Relaxed structures: F-43m ScPtSb(110) on P-43m Cu3NbS4(110)

3 cells of ScPtSb(110) on 2 of Cu3NbS4(110), with [1-1-2] along [1-10]; the film is strained by −0.8% and −0.8% in the plane and +0.7% along its normal. The learned potential PET-MAD placed the film on the substrate, for up to three pairs of terminations. DFT then relaxed up to 6 Å on each side of the interface, with the rest of the substrate held and the rest of the film rigid, and the same atoms of each slab alone.

The interface (30 Cu, 10 Nb, 30 Pt, 40 S, 30 Sb and 30 Sc atoms), relaxed in r2SCAN+rVV10:
170
Lattice="0 7.7043 0 -10.8955 0 0 0 0 53.76" pbc="T T F"
S -6.721 4.192 6.556
S -1.273 4.192 6.556
Cu -7.93 5.982 6.996
Cu -2.482 5.982 6.996
S -9.537 2.036 8.446
S -4.089 2.036 8.446
Nb -8.159 3.847 8.378
Nb -2.711 3.847 8.378
Cu -10.883 3.936 8.481
Cu -5.435 3.936 8.481
S -9.496 5.806 8.553
S -4.048 5.806 8.553
Cu -8.23 1.929 10.349
Cu -2.782 1.929 10.349
S -6.861 3.815 10.298
S -1.413 3.815 10.298
S -6.837 0.001 10.416
S -1.389 0.001 10.416
Cu -8.129 5.737 10.405
Cu -2.681 5.737 10.405
Nb -8.172 0 12.298
Cu -5.448 0 12.298
Nb -2.724 0 12.298
Cu 0 0 12.298
S -9.506 1.887 12.298
S -4.059 1.887 12.298
S -9.506 5.817 12.298
S -4.059 5.817 12.298
S -6.837 0 14.186
S -1.389 0 14.186
Cu -8.172 1.926 14.224
Cu -2.724 1.926 14.224
Cu -8.172 5.778 14.224
Cu -2.724 5.778 14.224
S -6.837 3.852 14.263
S -1.389 3.852 14.263
S -9.506 1.965 16.15
S -4.059 1.965 16.15
Nb -8.172 3.852 16.15
Cu -5.448 3.852 16.15
Nb -2.724 3.852 16.15
Cu 0 3.852 16.15
S -9.506 5.74 16.15
S -4.059 5.74 16.15
S -6.837 3.852 18.038
S -1.389 3.852 18.038
S -6.837 0 18.115
S -1.389 0 18.115
Cu -8.172 1.926 18.076
Cu -2.724 1.926 18.076
Cu -8.172 5.778 18.076
Cu -2.724 5.778 18.076
Nb -8.172 0 20.002
Cu -5.448 0 20.002
Nb -2.724 0 20.002
Cu 0 0 20.002
S -9.506 1.887 20.002
S -4.059 1.887 20.002
S -9.506 5.817 20.002
S -4.059 5.817 20.002
S -1.718 3.688 21.812
Cu -2.718 5.715 21.806
Cu -8.043 1.973 21.934
S -1.386 7.643 21.896
S -6.805 7.686 21.873
Cu -8.088 5.7 22.022
Cu -2.855 1.726 22.235
S -6.736 3.857 22.458
Cu -0.041 3.685 23.223
S -9.714 1.831 23.439
S -9.719 5.516 23.617
S -3.968 6.035 23.645
Nb -2.87 3.985 23.857
Nb -8.371 3.666 24.124
S -3.891 1.953 24.353
Cu -5.775 4.786 24.363
S -7.781 7.212 25.181
Cu -2.3 6.265 25.348
S -1.119 4.302 25.374
Cu -9.405 1.024 25.504
Sc -9.841 5.704 26.33
Pt -7.133 5.31 26.579
Sb -0.729 0.258 26.681
Sc -6.136 0.252 26.767
Sb -7.954 2.82 26.789
Sc -2.614 2.754 26.799
Sb -4.407 5.226 26.788
Pt -3.464 0.164 26.936
Pt -10.67 2.85 26.918
Sb -8.009 6.592 28.929
Sc -9.813 1.515 28.995
Pt -7.07 1.48 29.035
Sb -4.372 1.509 29.047
Sc -6.199 4.096 28.991
Sb -0.721 4.118 29.026
Sc -2.557 6.623 29.019
Pt -10.722 6.668 28.97
Pt -3.456 4.04 29.07
Sb -0.724 0.214 31.24
Sc -9.826 5.379 31.231
Pt -7.104 5.361 31.234
Sc -6.198 0.213 31.25
Pt -3.462 0.217 31.266
Pt -10.718 2.796 31.255
Sb -8 2.785 31.253
Sc -2.54 2.784 31.275
Sb -4.372 5.348 31.267
Sc -9.822 1.512 33.501
Pt -7.097 1.51 33.502
Sb -4.367 1.498 33.5
Sc -6.19 4.08 33.501
Pt -3.465 4.078 33.502
Sb -0.735 4.066 33.5
Pt -10.729 6.646 33.502
Sb -7.999 6.634 33.5
Sc -2.558 6.648 33.501
Sc -6.19 0.228 35.758
Pt -3.465 0.226 35.759
Sb -0.735 0.214 35.758
Pt -10.729 2.794 35.759
Sb -7.999 2.782 35.758
Sc -2.558 2.796 35.758
Sc -9.822 5.364 35.758
Pt -7.097 5.362 35.759
Sb -4.367 5.35 35.758
Sc -9.822 1.512 38.016
Pt -7.097 1.51 38.017
Sb -4.367 1.498 38.015
Sc -6.19 4.08 38.016
Pt -3.465 4.078 38.017
Sb -0.735 4.066 38.015
Pt -10.729 6.646 38.017
Sb -7.999 6.634 38.015
Sc -2.558 6.648 38.016
Sc -6.19 0.228 40.274
Pt -3.465 0.226 40.274
Sb -0.735 0.214 40.273
Pt -10.729 2.794 40.274
Sb -7.999 2.782 40.273
Sc -2.558 2.796 40.274
Sc -9.822 5.364 40.274
Pt -7.097 5.362 40.274
Sb -4.367 5.35 40.273
Sc -9.822 1.512 42.531
Pt -7.097 1.51 42.532
Sb -4.367 1.498 42.53
Sc -6.19 4.08 42.531
Pt -3.465 4.078 42.532
Sb -0.735 4.066 42.53
Pt -10.729 6.646 42.532
Sb -7.999 6.634 42.53
Sc -2.558 6.648 42.531
Sc -6.181 0.215 44.797
Pt -3.454 0.215 44.779
Sb -0.743 0.228 44.775
Pt -10.718 2.784 44.779
Sb -8.007 2.796 44.775
Sc -2.549 2.783 44.797
Sc -9.813 5.351 44.797
Pt -7.086 5.352 44.779
Sb -4.375 5.364 44.775
Sc -9.779 1.45 46.948
Pt -7.046 1.435 46.863
Sc -6.147 4.018 46.948
Pt -3.414 4.003 46.863
Pt -10.678 6.571 46.863
Sc -2.515 6.586 46.948
Sb -4.307 1.41 47.227
Sb -0.675 3.978 47.227
Sb -7.939 6.546 47.227

The strained slab of F-43m ScPtSb(110) alone (30 Pt, 30 Sb and 30 Sc atoms), relaxed in r2SCAN+rVV10:
90
Lattice="0 7.7043 0 -10.8955 0 0 0 0 34.56" pbc="T T F"
Sb -0.648 0.097 6.953
Sb -7.912 2.665 6.953
Sb -4.28 5.233 6.953
Sc -6.128 0.145 7.226
Sc -2.497 2.713 7.226
Sc -9.76 5.282 7.226
Pt -3.416 0.159 7.332
Pt -10.68 2.727 7.332
Pt -7.048 5.295 7.332
Sc -9.802 1.49 9.368
Pt -7.058 1.465 9.413
Sb -4.367 1.508 9.398
Pt -3.426 4.033 9.413
Sc -6.171 4.059 9.368
Sb -0.735 4.077 9.398
Pt -10.69 6.601 9.413
Sb -7.999 6.645 9.398
Sc -2.539 6.627 9.368
Sc -6.176 0.215 11.645
Pt -3.455 0.22 11.639
Sb -0.722 0.206 11.632
Pt -10.719 2.788 11.639
Sb -7.986 2.774 11.632
Sc -2.544 2.783 11.645
Sb -4.354 5.342 11.632
Sc -9.808 5.351 11.645
Pt -7.087 5.356 11.639
Sc -9.813 1.51 13.887
Pt -7.089 1.508 13.887
Sb -4.359 1.496 13.886
Sc -6.182 4.078 13.887
Pt -3.457 4.077 13.887
Sb -0.727 4.065 13.886
Pt -10.721 6.645 13.887
Sb -7.99 6.633 13.886
Sc -2.55 6.646 13.887
Sc -6.182 0.226 16.144
Pt -3.457 0.224 16.145
Sb -0.727 0.212 16.143
Pt -10.721 2.792 16.145
Sb -7.99 2.781 16.143
Sc -2.55 2.794 16.144
Sb -4.359 5.349 16.143
Sc -9.813 5.362 16.144
Pt -7.089 5.361 16.145
Sc -9.813 1.51 18.402
Pt -7.089 1.508 18.402
Sb -4.359 1.496 18.401
Sc -6.182 4.078 18.402
Pt -3.457 4.077 18.402
Sb -0.727 4.065 18.401
Pt -10.721 6.645 18.402
Sb -7.99 6.633 18.401
Sc -2.55 6.646 18.402
Sc -6.182 0.226 20.659
Pt -3.457 0.224 20.66
Sb -0.727 0.212 20.659
Pt -10.721 2.792 20.66
Sb -7.99 2.781 20.659
Sc -2.55 2.794 20.659
Sb -4.359 5.349 20.659
Sc -9.813 5.362 20.659
Pt -7.089 5.361 20.66
Sc -9.813 1.51 22.917
Pt -7.089 1.508 22.918
Sb -4.359 1.496 22.916
Sc -6.182 4.078 22.917
Pt -3.457 4.077 22.918
Sb -0.727 4.065 22.916
Pt -10.721 6.645 22.918
Sb -7.99 6.633 22.916
Sc -2.55 6.646 22.917
Sc -6.173 0.213 25.182
Pt -3.446 0.214 25.165
Sb -0.735 0.226 25.161
Pt -10.71 2.782 25.165
Sb -7.998 2.795 25.161
Sc -2.541 2.781 25.182
Sc -9.805 5.35 25.182
Pt -7.078 5.35 25.165
Sb -4.367 5.363 25.161
Pt -7.038 1.433 27.248
Pt -3.406 4.002 27.248
Pt -10.67 6.57 27.248
Sc -9.77 1.448 27.334
Sc -6.139 4.017 27.334
Sc -2.507 6.585 27.334
Sb -4.299 1.408 27.612
Sb -0.667 3.976 27.612
Sb -7.931 6.545 27.612
